Relaxed structures from a DFT study of these cases:
- an O vacancy near the interface of amorphous SiO2 on amorphous InGaZnO4
- an O vacancy with added 2 H near the interface of amorphous SiO2 on amorphous InGaZnO4

They can include metastable forms and reference structures, such as a clean host or a free molecule. Learned potentials proposed many of the starting structures, and made any amorphous part.

A periodic cell (Ga20H2In20O149Si35Zn20, charge +2), relaxed in r2SCAN:
246
Lattice="11 0 0 0 11 0 0 0 26.3236" pbc="T T T"
O 4.776 10.29 0.049
Si 9.303 10.051 0.081
O 7.611 9.96 0.177
O 9.755 0.543 0.277
O 6.729 1.883 0.308
O 4.656 3.756 0.511
O 1.576 7.467 0.495
Zn 8.876 2.147 0.572
Zn 0.47 5.787 0.612
Ga 6.288 0.17 0.735
O 2.205 2.521 0.729
O 2.122 10.443 0.807
In 5.44 5.777 0.948
O 9.567 6.054 0.969
O 6.702 7.429 1.149
O 10.012 9.065 1.181
In 8.681 7.575 1.949
Ga 0.941 8.728 1.911
Zn 3.008 3.897 2.003
In 1.927 1.014 2.209
O 9.066 3.223 2.151
O 1.076 4.742 2.209
O 6.081 10.808 2.497
O 4.327 5.392 2.683
Zn 4.646 9.393 2.735
O 2.714 8.459 2.837
Ga 10.698 3.618 2.868
O 10.949 7.481 3.083
O 0.754 10.257 3.141
O 6.028 2.86 3.16
O 0.457 2.019 3.312
O 3.534 10.936 3.333
O 3.16 2.544 3.45
Zn 7.885 2.493 3.463
Zn 3.68 6.994 3.743
O 8.18 8.563 3.705
Ga 5.588 4.521 3.812
O 7.047 5.645 3.926
Zn 0.811 5.921 3.924
Zn 7.425 10.307 3.886
In 5.056 1.225 4.014
O 8.575 0.848 4.248
Ga 2.262 9.853 4.161
O 5.152 8.218 4.254
O 10.369 4.538 4.503
In 10.664 0.631 4.672
In 9.985 8.198 4.815
O 2.435 6.157 4.945
Zn 6.85 7.414 4.892
Ga 2.588 2.236 5.188
O 6.168 10.898 5.286
O 1.779 0.586 5.398
In 8.421 4.955 5.405
O 4.793 4.61 5.47
O 7.299 3.172 5.596
O 2.692 9.032 5.719
O 10.626 9.857 5.779
O 4.295 1.922 5.927
O 8.624 6.974 5.888
Zn 5.036 9.323 5.968
O 0.224 7.021 6.124
O 10.126 1.889 6.32
O 1.891 3.584 6.279
Zn 10.899 3.677 6.334
Ga 3.178 5.003 6.298
In 7.942 1.262 6.372
Ga 1.929 7.55 6.525
Ga 5.658 3.526 6.753
O 6.226 7.947 6.933
O 9.477 4.784 7.315
In 2.024 10.517 7.254
O 3.056 6.415 7.458
Ga 10.024 6.647 7.523
O 8.2 10.512 7.458
O 6.168 1.848 7.65
Zn 10.068 9.85 7.649
O 4.281 10.168 7.586
Ga 4.543 0.988 7.66
O 6.614 4.922 7.693
O 4.027 3.928 7.924
Ga 7.537 8.841 7.86
O 2.791 1.281 8.222
O 1.618 8.645 8.199
Zn 10.397 1.685 8.34
O 9.234 8.148 8.311
Zn 5.672 6.624 8.359
O 0.352 0.021 8.464
O 8.52 2.223 8.493
Ga 2.433 3.046 8.485
Ga 7.998 4.037 8.61
O 0.599 3.266 8.77
O 0.378 6.186 8.807
In 2.311 6.973 9.411
Ga 6.863 1.47 9.455
O 4.38 7.647 9.518
O 6.857 9.112 9.572
O 5.082 0.723 9.737
Ga 10.807 4.687 9.672
In 4.776 9.633 9.717
Zn 4.878 4.143 9.838
O 6.655 3.309 9.961
O 8.969 4.896 9.96
Zn 0.981 9.665 9.966
O 3.182 3.054 10.282
O 6.292 6.114 10.445
O 3.504 5.587 10.613
In 8.418 9.592 10.828
O 2.88 10.146 10.78
O 10.356 10.324 10.835
O 7.726 0.715 10.934
In 3.231 1.147 11.013
O 1.428 8.023 11.117
Ga 7.948 5.879 11.21
O 0.583 4.99 11.334
Ga 4.796 6.765 11.329
O 9.827 2.547 11.419
Zn 2.408 4.288 11.553
O 8.999 7.327 11.638
Ga 10.621 0.908 11.768
In 7.79 2.753 11.791
O 1.325 1.59 11.979
O 4.75 8.505 12.104
In 0.159 6.92 12.334
O 5.778 2.537 12.438
Zn 10.641 3.838 12.616
O 7.643 4.711 12.616
In 2.689 8.96 12.733
O 7.558 9.472 12.739
O 3.661 1.165 13.132
O 4.595 5.741 13.128
O 9.962 0.089 13.359
Zn 7.937 0.274 13.418
O 2.482 4.184 13.502
O 2.209 6.891 13.46
Zn 8.52 7.941 13.512
Ga 5.78 9.242 13.52
Si 5.172 1.573 13.629
O 10.268 5.505 13.631
O 5.982 0.156 13.745
O 10.413 8.41 13.672
In 6.002 4.254 13.91
Si 3.141 5.643 13.923
O 1.384 10.171 13.857
In 1.932 2.056 13.985
O 8.27 2.12 13.968
Si 10.817 9.909 14.126
O 10.92 2.716 14.188
O 6.681 7.833 14.45
O 4.1 9.323 14.556
O 5.181 2.569 14.886
Si 9.491 2.558 14.953
Si 9.772 5.453 15.161
O 8.681 6.652 15.402
O 9.09 4.034 15.518
O 3.45 5.627 15.542
O 6.338 5.351 15.577
Si 7.042 6.76 15.62
O 10.232 10.033 15.663
O 2.213 2.025 16.016
O 0.054 5.669 16.121
Si 4.051 9.758 16.106
O 9.736 1.571 16.218
O 5.23 10.821 16.44
O 7.796 10.924 16.527
Si 9.421 0.04 16.618
O 2.693 10.471 16.662
Si 2.309 0.958 17.148
Si 3.556 5.146 17.062
O 6.721 7.417 17.078
O 4.285 8.488 17.079
Si 6.46 0.283 17.35
O 4.29 3.718 17.285
Si 0.518 5.496 17.635
O 2.075 5.021 17.704
O 6.224 1.858 17.79
Si 5.318 7.537 17.843
O 4.495 6.125 18.041
O 9.852 10.723 18.143
O 1.167 0.947 18.263
O 3.66 1.403 18.287
Si 4.908 2.647 18.271
O 0.431 6.959 18.331
O 10.55 4.472 18.443
O 6.464 10.508 18.773
H 3.742 0.72 18.985
Si 10.787 0.657 19.062
O 9.957 2.019 19.311
O 5.713 8.045 19.345
O 2.519 8.129 19.534
H 4.863 5.785 19.648
Si 10.276 3.538 19.732
Si 1.112 7.325 19.729
Si 5.838 9.576 19.912
O 4.267 10.003 20.184
O 0.162 10.935 20.444
Si 4.66 3.638 20.479
O 3.076 3.784 20.524
O 5.064 5.372 20.546
O 1.486 5.957 20.503
O 0.612 3.463 20.627
O 0.144 8.28 20.595
O 9.091 4.108 20.695
Si 3.255 8.867 20.775
Si 1.728 4.488 21.104
O 6.61 9.725 21.292
Si 0.536 9.664 21.357
O 4.044 7.7 21.616
O 2.14 9.617 21.658
O 5.261 3.013 21.804
Si 4.937 6.419 21.97
O 6.457 6.777 22.249
Si 8.885 3.921 22.299
O 7.701 2.864 22.569
O 1.819 4.671 22.69
O 10.775 9.753 22.748
O 8.807 7.987 22.786
Si 6.697 10.31 22.824
O 6.029 0.792 22.894
Si 6.221 2.384 22.983
O 10.254 3.457 22.996
O 8.504 5.348 23.01
O 4.286 5.45 23.072
O 8.282 10.544 23.1
Si 7.786 6.809 23.178
Si 9.366 9.392 23.418
O 6.039 9.263 23.828
Si 2.877 5.028 23.851
O 5.79 2.954 24.428
Si 10.621 3.459 24.59
O 2.448 6.367 24.646
O 2.998 3.679 24.736
O 0.771 2.353 24.832
O 7.465 6.86 24.764
O 9.611 9.283 24.995
O 3.025 0.919 25.12
O 2.863 9.079 25.072
O 10.963 4.948 25.173
O 9.171 3.196 25.304
Si 2.281 2.362 25.439
In 8.716 5.282 25.634
Si 2.784 7.567 25.703
In 6.183 8.442 25.689
Si 3.174 10.47 25.9
Si 5.961 3.219 26.04
O 4.33 7.255 26.192
O 6.904 4.537 26.294

A periodic cell (Ga20H2In20O149Si35Zn20, charge +4), relaxed in HSE06:
246
Lattice="11 0 0 0 11 0 0 0 26.3236" pbc="T T T"
Si 9.267 10.113 0.103
O 7.576 9.886 0.156
O 6.605 1.839 0.319
O 9.575 0.617 0.409
O 4.487 3.683 0.523
Zn 8.713 2.233 0.624
O 1.582 7.456 0.572
Ga 6.23 0.089 0.7
O 2.005 2.352 0.798
O 9.514 6.135 0.828
In 5.284 5.735 0.902
O 6.711 7.278 0.898
O 2.099 10.307 0.873
O 9.981 9.107 1.181
Zn 0.357 6.076 1.262
In 8.562 7.676 1.777
Ga 1.045 8.789 1.9
Zn 2.942 3.783 2.001
O 9.026 3.244 2.227
In 1.878 0.922 2.292
O 1.052 4.644 2.349
O 6.02 10.749 2.466
O 4.294 5.357 2.682
Zn 4.594 9.368 2.767
O 2.734 8.437 2.896
Ga 10.676 3.508 2.952
O 0.039 7.364 2.992
O 5.986 2.803 3.186
O 0.742 10.194 3.186
O 0.423 1.925 3.414
O 3.489 10.906 3.394
Zn 7.841 2.445 3.504
O 3.108 2.481 3.481
O 8.166 8.528 3.601
Ga 5.538 4.471 3.802
Zn 3.676 6.952 3.777
Zn 7.396 10.281 3.836
O 6.996 5.574 3.926
In 5.007 1.194 4.032
Zn 0.773 5.814 4.147
O 5.16 8.182 4.25
Ga 2.237 9.816 4.239
O 8.54 0.803 4.263
O 10.341 4.429 4.573
In 10.601 0.552 4.736
In 9.98 8.108 4.676
Zn 6.864 7.377 4.824
O 2.467 6.098 5.013
Ga 2.516 2.143 5.208
In 8.396 4.894 5.347
O 6.16 10.885 5.265
O 1.718 0.488 5.461
O 4.762 4.525 5.474
O 7.274 3.125 5.639
O 10.544 9.735 5.71
O 8.646 6.912 5.763
O 2.705 8.974 5.757
O 4.218 1.829 5.943
O 0.251 6.956 6.043
Zn 5.058 9.328 5.962
O 1.819 3.511 6.276
Ga 3.15 4.882 6.321
In 7.87 1.173 6.38
O 10.04 1.758 6.396
Zn 10.809 3.547 6.437
Ga 1.963 7.47 6.526
Ga 5.636 3.462 6.746
O 6.241 7.941 6.872
O 9.38 4.752 7.275
In 2.01 10.42 7.316
O 3.232 6.384 7.442
Ga 10.03 6.568 7.437
O 8.153 10.445 7.495
O 6.095 1.81 7.644
Zn 10.018 9.744 7.574
O 4.273 10.11 7.62
Ga 4.471 0.938 7.687
O 6.441 4.872 7.793
O 3.912 3.829 7.901
Zn 5.265 6.601 7.92
Ga 7.523 8.75 7.914
O 9.227 8.03 8.235
O 1.637 8.519 8.177
O 2.714 1.201 8.258
Zn 10.282 1.551 8.421
O 8.421 2.232 8.533
Ga 2.318 2.963 8.477
O 0.286 10.875 8.476
Ga 7.925 4.046 8.61
O 0.483 3.182 8.733
O 0.471 6.051 8.659
Ga 6.768 1.508 9.432
In 2.323 6.92 9.411
O 4.491 7.557 9.517
Ga 10.803 4.664 9.636
O 6.881 9.04 9.634
O 5.008 0.705 9.726
Zn 4.753 4.057 9.787
O 8.963 4.976 9.84
In 4.794 9.591 9.757
Zn 0.91 9.61 10.021
O 6.552 3.301 10.064
O 3.045 3.034 10.272
O 3.517 5.547 10.599
O 2.846 10.1 10.729
O 7.553 0.703 10.9
In 8.353 9.713 10.887
O 10.306 10.327 10.91
In 3.132 1.104 10.953
O 1.446 7.952 11.096
O 0.484 4.968 11.33
Ga 8.184 5.858 11.263
Ga 4.775 6.798 11.307
O 9.752 2.43 11.433
O 6.368 5.937 11.377
Zn 2.332 4.304 11.576
O 9.124 7.344 11.704
Ga 10.613 0.88 11.879
In 7.736 2.57 11.856
O 1.304 1.554 11.989
O 4.788 8.59 11.983
In 0.204 6.929 12.421
Zn 10.328 3.92 12.591
O 8.184 4.51 12.57
In 2.733 8.919 12.693
O 7.599 9.541 12.829
O 5.874 2.807 12.887
O 3.686 1.352 12.998
O 4.442 5.938 13.15
In 6.202 4.838 13.342
O 9.982 0.067 13.486
O 2.467 4.234 13.531
O 2.125 6.943 13.536
Zn 8.594 7.987 13.538
Ga 5.823 9.214 13.461
O 5.964 0.236 13.705
Si 5.116 1.611 13.705
O 1.449 10.164 13.712
Zn 7.965 0.2 13.816
O 10.377 5.548 13.751
O 10.46 8.425 13.797
In 1.889 2.117 13.936
Si 3.064 5.699 14.007
O 10.835 2.726 14.116
O 8.246 2.061 14.208
Si 10.94 9.915 14.164
O 6.762 7.748 14.362
O 4.192 9.198 14.436
Si 9.503 2.649 14.991
O 4.739 2.211 15.164
O 6.482 5.26 15.287
Si 9.896 5.522 15.273
O 8.752 6.662 15.502
O 3.432 5.678 15.6
Si 7.105 6.69 15.564
O 9.254 4.079 15.686
O 10.58 10.145 15.764
O 1.798 1.806 15.909
Si 4.132 9.6 16.003
O 0.189 5.791 16.185
O 5.496 10.428 16.316
O 9.784 1.649 16.398
O 2.791 10.383 16.369
O 8.033 10.761 16.408
Si 9.608 10.946 16.715
Si 4.888 2.336 16.767
Si 2.435 0.838 16.991
O 6.693 7.297 16.998
O 4.229 8.327 16.981
Si 3.641 5.155 17.109
Si 6.622 0.167 17.174
O 6.375 1.77 17.152
H 9.979 2.146 17.237
O 4.545 3.837 17.199
O 3.838 1.414 17.566
Si 0.665 5.649 17.696
O 2.168 5.024 17.783
Si 5.337 7.536 17.813
O 4.558 6.127 18.114
O 1.454 0.657 18.265
O 0.64 7.133 18.333
O 9.982 10.79 18.255
O 10.604 4.719 18.505
O 6.678 10.652 18.693
O 10.364 2.177 18.935
Si 0.075 0.703 19.057
O 5.82 8.204 19.216
H 5.075 5.687 19.465
O 2.673 8.169 19.642
Si 10.436 3.627 19.668
Si 1.185 7.54 19.779
Si 5.951 9.742 19.799
O 4.404 10.154 20.08
O 5.4 5.555 20.428
O 0.256 8.637 20.5
O 0.281 0.254 20.572
O 0.74 3.604 20.601
O 9.142 3.879 20.612
O 3.193 4.34 20.642
O 1.255 6.198 20.678
Si 3.429 9.065 20.755
Si 1.71 4.742 21.151
O 6.734 9.838 21.185
Si 0.709 9.921 21.388
Si 4.546 4.441 21.46
O 4.343 7.986 21.602
O 2.312 9.812 21.643
Si 5.346 6.764 21.705
O 5.112 3.024 21.854
O 6.873 7.062 21.983
Si 8.879 3.873 22.21
O 7.54 3.093 22.606
O 4.71 5.569 22.638
O 1.793 4.738 22.732
Si 6.815 10.356 22.73
O 8.777 5.399 22.794
O 10.969 9.939 22.797
O 6.134 0.827 22.854
O 9.175 8.028 22.858
Si 6.13 2.415 22.986
O 10.118 3.166 22.969
Si 8.095 6.862 23.022
O 8.4 10.564 23.013
Si 9.554 9.515 23.416
O 6.153 9.303 23.735
Si 1.828 4.822 24.314
O 5.633 2.879 24.452
Si 10.522 3.226 24.529
O 7.533 6.813 24.551
O 2.364 6.265 24.742
O 2.631 3.514 24.842
O 0.517 2.024 24.917
O 0.294 4.652 24.858
O 9.712 9.483 25.005
O 2.767 8.992 25.066
O 2.88 0.785 25.169
O 9.168 3.38 25.402
Si 2.037 2.143 25.519
In 6.158 8.396 25.531
In 8.464 5.322 25.671
Si 2.725 7.498 25.72
Si 3.11 10.349 25.917
Si 5.784 3.142 26.048
O 4.291 7.229 26.144
O 6.728 4.468 26.297
O 4.727 10.203 26.318

A periodic cell (Ga20H2In20O149Si35Zn20, charge +3, net moment 1 μB), relaxed in HSE06:
246
Lattice="11 0 0 0 11 0 0 0 26.3236" pbc="T T T"
Si 9.351 10.036 0.072
O 7.662 9.947 0.175
O 9.836 0.506 0.323
O 6.784 1.877 0.422
Zn 8.926 2.103 0.481
O 1.558 7.495 0.508
O 4.701 3.723 0.568
Zn 0.448 5.811 0.61
Ga 6.313 0.136 0.708
O 2.197 2.509 0.746
O 2.234 10.468 0.82
In 5.405 5.78 0.906
O 9.539 6.048 0.985
O 6.654 7.437 1.093
O 10.015 9.028 1.179
In 8.612 7.594 1.864
Ga 0.904 8.691 1.927
Zn 2.998 3.882 1.996
O 9.123 3.178 2.077
In 1.909 0.993 2.193
O 1.062 4.733 2.211
O 6.011 10.793 2.466
O 4.305 5.4 2.668
Zn 4.566 9.402 2.713
Ga 10.714 3.583 2.846
O 2.677 8.458 2.855
O 10.95 7.462 3.098
O 0.723 10.255 3.107
O 6.024 2.845 3.237
Zn 7.864 2.417 3.251
O 0.485 2.008 3.365
O 3.482 10.937 3.391
O 3.153 2.537 3.453
O 8.145 8.559 3.64
Zn 3.643 6.988 3.737
Ga 5.527 4.512 3.807
Zn 7.383 10.309 3.82
O 6.986 5.618 3.891
Zn 0.774 5.889 3.914
In 4.996 1.231 4.012
O 8.522 0.863 4.195
O 5.109 8.236 4.243
Ga 2.197 9.846 4.163
O 10.327 4.483 4.48
In 10.591 0.613 4.649
Zn 6.825 7.417 4.798
In 9.93 8.159 4.768
O 2.39 6.147 4.963
Ga 2.486 2.189 5.146
In 8.393 4.915 5.285
O 6.162 10.946 5.262
O 1.678 0.552 5.421
O 4.734 4.608 5.477
O 7.226 3.221 5.747
O 2.603 9.029 5.722
O 10.494 9.838 5.719
O 8.58 6.922 5.799
O 4.186 1.886 5.92
Zn 5.033 9.38 5.926
O 0.186 7.013 6.106
O 1.779 3.548 6.227
In 7.822 1.233 6.329
O 9.999 1.816 6.334
Zn 10.783 3.601 6.325
Ga 3.083 4.933 6.268
Ga 1.902 7.517 6.493
Ga 5.579 3.514 6.755
O 6.185 7.983 6.866
O 9.351 4.771 7.252
In 1.924 10.472 7.258
O 3.165 6.426 7.408
Ga 9.962 6.602 7.457
O 8.075 10.502 7.488
Ga 4.418 0.978 7.638
Zn 9.94 9.822 7.575
O 4.227 10.15 7.571
O 6.031 1.849 7.66
O 3.842 3.877 7.882
O 6.337 4.898 7.898
Zn 5.204 6.639 7.891
Ga 7.463 8.798 7.906
O 2.67 1.227 8.236
O 9.168 8.088 8.24
O 1.606 8.582 8.186
Zn 10.243 1.615 8.356
O 8.376 2.256 8.517
Ga 2.28 2.991 8.462
Ga 7.901 4.065 8.546
O 0.233 10.935 8.464
O 0.455 3.212 8.733
O 0.4 6.097 8.702
Ga 6.722 1.527 9.426
In 2.261 6.951 9.384
O 4.418 7.602 9.492
Ga 10.76 4.675 9.634
O 6.807 9.052 9.631
O 4.952 0.723 9.731
Zn 4.74 4.081 9.736
In 4.72 9.635 9.691
O 8.917 4.984 9.807
Zn 0.865 9.626 9.981
O 6.506 3.288 10.116
O 3.016 3.056 10.261
O 3.464 5.583 10.594
O 2.799 10.111 10.724
O 7.508 0.686 10.883
In 3.091 1.12 10.937
In 8.284 9.701 10.896
O 10.244 10.304 10.889
O 1.399 7.962 11.1
Ga 8.122 5.863 11.205
O 0.42 4.968 11.346
O 6.3 5.98 11.314
Ga 4.71 6.85 11.254
O 9.703 2.434 11.423
Zn 2.284 4.318 11.548
O 9.058 7.347 11.659
Ga 10.546 0.864 11.848
In 7.694 2.524 11.887
O 1.245 1.528 11.966
O 4.712 8.584 12.021
In 0.155 6.922 12.402
O 8.09 4.531 12.532
Zn 10.255 3.923 12.597
In 2.664 8.924 12.686
O 5.806 2.794 12.921
O 7.52 9.503 12.87
O 3.622 1.344 13
In 6.113 4.836 13.187
O 4.416 5.946 13.179
O 9.928 0.048 13.465
O 2.436 4.219 13.499
O 2.077 6.917 13.53
Zn 8.544 7.957 13.492
Ga 5.74 9.221 13.484
O 5.903 0.212 13.682
Si 5.047 1.58 13.716
O 1.39 10.138 13.734
O 10.249 5.59 13.755
O 10.395 8.404 13.757
Zn 7.914 0.167 13.89
In 1.8 2.102 13.911
Si 3.015 5.676 14
O 8.201 2.059 14.107
O 10.784 2.793 14.118
Si 10.871 9.892 14.168
O 6.742 7.609 14.372
O 4.146 9.179 14.503
Si 9.461 2.55 15.006
O 4.712 2.114 15.204
O 6.666 5.129 15.256
Si 9.853 5.454 15.293
H 7.387 4.495 15.501
O 9.054 4.047 15.589
O 3.404 5.628 15.583
Si 7.143 6.697 15.64
O 8.762 6.616 15.69
O 10.484 10.06 15.748
O 1.802 1.813 15.876
Si 4.077 9.602 16.074
O 0.169 5.557 16.19
O 9.737 1.567 16.255
O 5.429 10.456 16.345
O 7.96 10.712 16.401
O 2.747 10.405 16.465
Si 9.562 0.011 16.65
Si 4.863 2.283 16.799
Si 2.349 0.878 17.026
O 6.54 7.137 17.033
O 4.652 3.835 17.125
Si 3.623 5.075 17.086
O 4.199 8.348 17.059
Si 6.594 0.106 17.23
O 6.326 1.714 17.241
O 3.733 1.501 17.652
O 2.163 4.706 17.702
Si 0.699 5.422 17.691
Si 5.207 7.443 17.914
O 4.362 6.09 18.108
O 9.916 10.751 18.189
O 1.336 0.809 18.285
O 0.824 6.929 18.272
O 10.647 4.555 18.557
O 6.609 10.555 18.736
Si 10.941 0.635 19.075
O 10.177 2.042 19.297
O 5.79 8.109 19.269
O 2.787 8.146 19.646
Si 1.382 7.358 19.712
H 2.955 2.929 19.765
Si 10.409 3.542 19.785
Si 5.976 9.615 19.89
O 3.229 3.667 20.334
O 4.468 10.031 20.331
O 1.671 5.962 20.493
O 0.352 8.289 20.527
O 0.227 10.938 20.483
O 0.78 3.485 20.662
Si 4.934 3.877 20.688
O 9.199 4.068 20.719
O 4.867 5.457 20.926
Si 3.443 8.93 20.914
Si 1.893 4.522 21.088
O 6.846 9.734 21.225
Si 0.675 9.663 21.352
O 2.26 9.7 21.681
O 4.134 7.816 21.882
O 5.151 3.007 22.008
Si 5.005 6.497 22.176
Si 8.931 3.931 22.313
O 6.561 6.833 22.291
O 7.687 2.944 22.56
O 2.234 4.638 22.619
O 10.914 9.684 22.746
O 8.934 7.98 22.804
Si 6.862 10.308 22.76
O 6.169 0.776 22.857
Si 6.258 2.362 23.034
O 10.311 3.455 22.99
O 8.595 5.364 23.018
O 8.436 10.556 23.079
Si 7.888 6.831 23.189
Si 9.494 9.387 23.409
O 4.488 5.659 23.48
O 6.198 9.274 23.778
Si 3.027 5.09 23.959
O 5.863 2.84 24.521
Si 10.643 3.463 24.585
O 2.355 6.377 24.677
O 0.804 2.377 24.838
O 3.021 3.734 24.838
O 7.566 6.873 24.779
O 9.706 9.302 24.994
O 3.052 0.951 25.114
O 2.85 9.1 25.065
O 10.943 4.946 25.19
O 9.177 3.186 25.256
Si 2.305 2.381 25.456
In 8.726 5.266 25.635
In 6.199 8.435 25.615
Si 2.752 7.593 25.698
Si 3.216 10.492 25.867
Si 6.01 3.192 26.104
O 4.298 7.263 26.177
O 6.916 4.538 26.317
O 4.833 10.291 26.27

A periodic cell (Ga20H2In20O149Si35Zn20, charge +3, net moment 1 μB), relaxed in HSE06:
246
Lattice="11 0 0 0 11 0 0 0 26.3236" pbc="T T T"
O 6.881 4.564 0.001
Si 9.35 10.075 0.11
O 7.658 9.979 0.19
O 9.817 0.541 0.422
O 6.744 1.898 0.407
Zn 8.897 2.134 0.542
O 1.569 7.5 0.531
O 4.658 3.755 0.565
Zn 0.46 5.814 0.614
Ga 6.294 0.157 0.723
O 2.159 2.513 0.731
O 2.2 10.477 0.82
In 5.396 5.812 0.939
O 9.559 6.035 1.046
O 6.676 7.447 1.119
O 10.015 9.032 1.182
In 8.638 7.598 1.902
Ga 0.909 8.706 1.942
Zn 2.982 3.887 1.995
O 9.088 3.215 2.126
In 1.888 1.006 2.197
O 1.061 4.739 2.217
O 6.015 10.806 2.478
O 4.301 5.415 2.684
Zn 4.568 9.415 2.727
Ga 10.702 3.603 2.863
O 2.679 8.473 2.864
O 10.947 7.481 3.113
O 0.721 10.267 3.121
O 6.009 2.859 3.221
Zn 7.857 2.451 3.341
O 0.466 2.019 3.364
O 3.139 2.545 3.449
O 3.48 10.953 3.383
O 8.153 8.575 3.663
Ga 5.53 4.524 3.815
Zn 3.641 7.005 3.754
Zn 7.384 10.321 3.837
O 6.991 5.629 3.906
Zn 0.77 5.903 3.929
In 4.996 1.241 4.013
O 8.526 0.866 4.222
O 5.114 8.245 4.247
Ga 2.201 9.867 4.174
O 10.332 4.501 4.498
In 10.597 0.624 4.665
Zn 6.829 7.427 4.815
In 9.937 8.177 4.794
O 2.392 6.156 4.971
Ga 2.494 2.202 5.151
In 8.397 4.931 5.311
O 6.154 10.954 5.268
O 1.69 0.562 5.423
O 4.739 4.616 5.482
O 7.232 3.214 5.711
O 2.612 9.038 5.726
O 10.519 9.85 5.742
O 8.585 6.936 5.817
O 4.196 1.9 5.921
Zn 5.036 9.385 5.933
O 0.192 7.019 6.117
O 1.787 3.559 6.229
O 10.013 1.827 6.346
Zn 10.791 3.614 6.346
Ga 3.089 4.942 6.275
In 7.837 1.239 6.351
Ga 1.908 7.527 6.502
Ga 5.587 3.514 6.75
O 6.191 7.986 6.87
O 9.356 4.777 7.269
In 1.933 10.479 7.264
O 3.173 6.434 7.411
Ga 9.972 6.605 7.473
O 8.084 10.498 7.489
Ga 4.434 0.979 7.641
Zn 9.951 9.829 7.598
O 4.234 10.154 7.577
O 6.046 1.856 7.659
O 3.854 3.884 7.885
O 6.355 4.898 7.882
Zn 5.213 6.637 7.896
Ga 7.473 8.795 7.913
O 2.685 1.233 8.237
O 1.614 8.586 8.19
O 9.179 8.093 8.255
Zn 10.26 1.621 8.371
O 8.387 2.25 8.514
Ga 2.297 2.995 8.472
O 0.25 10.944 8.474
Ga 7.892 4.057 8.588
O 0.472 3.219 8.732
O 0.408 6.101 8.708
Ga 6.74 1.519 9.434
In 2.27 6.954 9.391
O 4.43 7.599 9.495
Ga 10.769 4.675 9.638
O 6.819 9.05 9.636
O 4.971 0.722 9.726
Zn 4.757 4.085 9.739
In 4.735 9.63 9.697
O 8.928 4.98 9.828
Zn 0.877 9.624 9.989
O 6.534 3.294 10.102
O 3.04 3.051 10.265
O 3.473 5.579 10.584
O 2.817 10.103 10.721
O 7.524 0.679 10.891
In 3.106 1.112 10.93
In 8.298 9.68 10.912
O 10.252 10.3 10.884
O 1.405 7.962 11.102
Ga 8.128 5.857 11.227
O 0.444 4.962 11.342
O 6.303 5.96 11.303
Ga 4.718 6.842 11.26
O 9.724 2.43 11.408
Zn 2.304 4.314 11.55
O 9.06 7.343 11.675
Ga 10.557 0.854 11.854
O 1.261 1.509 11.949
In 7.724 2.511 11.907
O 4.721 8.576 12.028
In 0.164 6.912 12.405
Zn 10.296 3.902 12.598
O 8.08 4.526 12.555
In 2.676 8.924 12.694
O 5.809 2.769 12.886
O 7.538 9.482 12.877
O 3.635 1.316 12.997
In 6.109 4.805 13.184
O 4.416 5.933 13.153
O 9.943 0.019 13.461
O 2.446 4.215 13.502
O 2.087 6.919 13.521
Zn 8.559 7.938 13.527
Ga 5.753 9.201 13.495
O 5.919 0.189 13.678
Si 5.066 1.557 13.698
O 10.269 5.557 13.737
O 1.403 10.133 13.749
O 10.415 8.384 13.765
Zn 7.934 0.146 13.884
In 1.812 2.075 13.9
Si 3.021 5.678 13.988
O 8.218 2.033 14.097
O 10.797 2.722 14.079
Si 10.883 9.873 14.18
O 6.73 7.627 14.387
O 4.156 9.18 14.515
Si 9.481 2.526 15.004
O 4.76 2.115 15.182
O 6.453 5.197 15.283
Si 9.842 5.416 15.274
O 9.135 4.001 15.602
O 3.418 5.66 15.571
O 8.712 6.566 15.608
Si 7.101 6.692 15.648
O 10.484 10.024 15.758
O 1.842 1.836 15.865
H 6.013 4.667 15.976
Si 4.094 9.609 16.085
O 9.761 1.528 16.241
O 0.154 5.619 16.171
O 5.448 10.459 16.36
O 2.775 10.425 16.478
O 7.976 10.689 16.452
Si 9.582 10.987 16.672
Si 4.894 2.286 16.777
Si 2.375 0.907 17.027
O 4.729 3.887 17.01
Si 3.614 5.094 17.071
O 6.57 7.138 17.073
O 4.221 8.347 17.067
O 6.349 1.722 17.245
Si 6.608 0.11 17.252
O 3.762 1.541 17.631
O 2.159 4.732 17.665
Si 0.686 5.444 17.666
Si 5.221 7.446 17.931
O 4.383 6.077 18.113
O 9.953 10.746 18.212
O 1.352 0.819 18.263
O 0.799 6.944 18.264
O 10.646 4.561 18.524
O 6.588 10.574 18.769
Si 10.974 0.665 19.074
O 10.182 2.057 19.279
O 5.791 8.112 19.292
O 2.749 8.156 19.616
Si 1.33 7.38 19.71
Si 10.409 3.562 19.765
Si 5.969 9.618 19.913
O 4.46 10.01 20.37
O 0.291 0.002 20.496
O 3.206 3.876 20.465
O 1.579 6.02 20.538
O 0.314 8.357 20.495
Si 4.792 3.945 20.562
O 0.719 3.536 20.699
O 9.158 4.085 20.663
Si 3.428 8.883 20.898
O 5.302 5.396 20.959
Si 1.862 4.559 21.1
Si 0.686 9.699 21.345
O 6.837 9.748 21.254
O 2.268 9.651 21.705
O 4.116 7.712 21.8
H 4.274 2.213 21.994
O 4.994 2.863 21.984
Si 8.884 4.005 22.249
Si 5.052 6.462 22.177
O 7.538 3.108 22.459
O 6.524 6.975 22.484
O 2.013 4.7 22.684
O 10.928 9.751 22.744
O 8.947 8.055 22.841
Si 6.877 10.324 22.782
O 6.177 0.809 22.862
O 10.183 3.423 22.992
O 8.598 5.439 22.95
Si 6.277 2.375 23.081
O 8.443 10.619 23.082
Si 7.927 6.891 23.242
O 4.41 5.565 23.381
Si 9.519 9.464 23.425
O 6.201 9.357 23.845
Si 2.944 5.077 23.938
O 5.829 2.884 24.52
Si 10.575 3.457 24.572
O 2.374 6.366 24.731
O 0.747 2.377 24.82
O 2.991 3.698 24.795
O 7.663 6.907 24.844
O 9.734 9.411 25.008
O 3.006 0.947 25.096
O 2.846 9.102 25.077
O 10.894 4.936 25.188
O 9.122 3.183 25.282
Si 2.249 2.376 25.443
In 6.231 8.451 25.649
In 8.727 5.266 25.706
Si 2.764 7.6 25.723
Si 3.193 10.499 25.876
Si 5.973 3.221 26.126
O 4.321 7.292 26.188
O 4.807 10.321 26.292
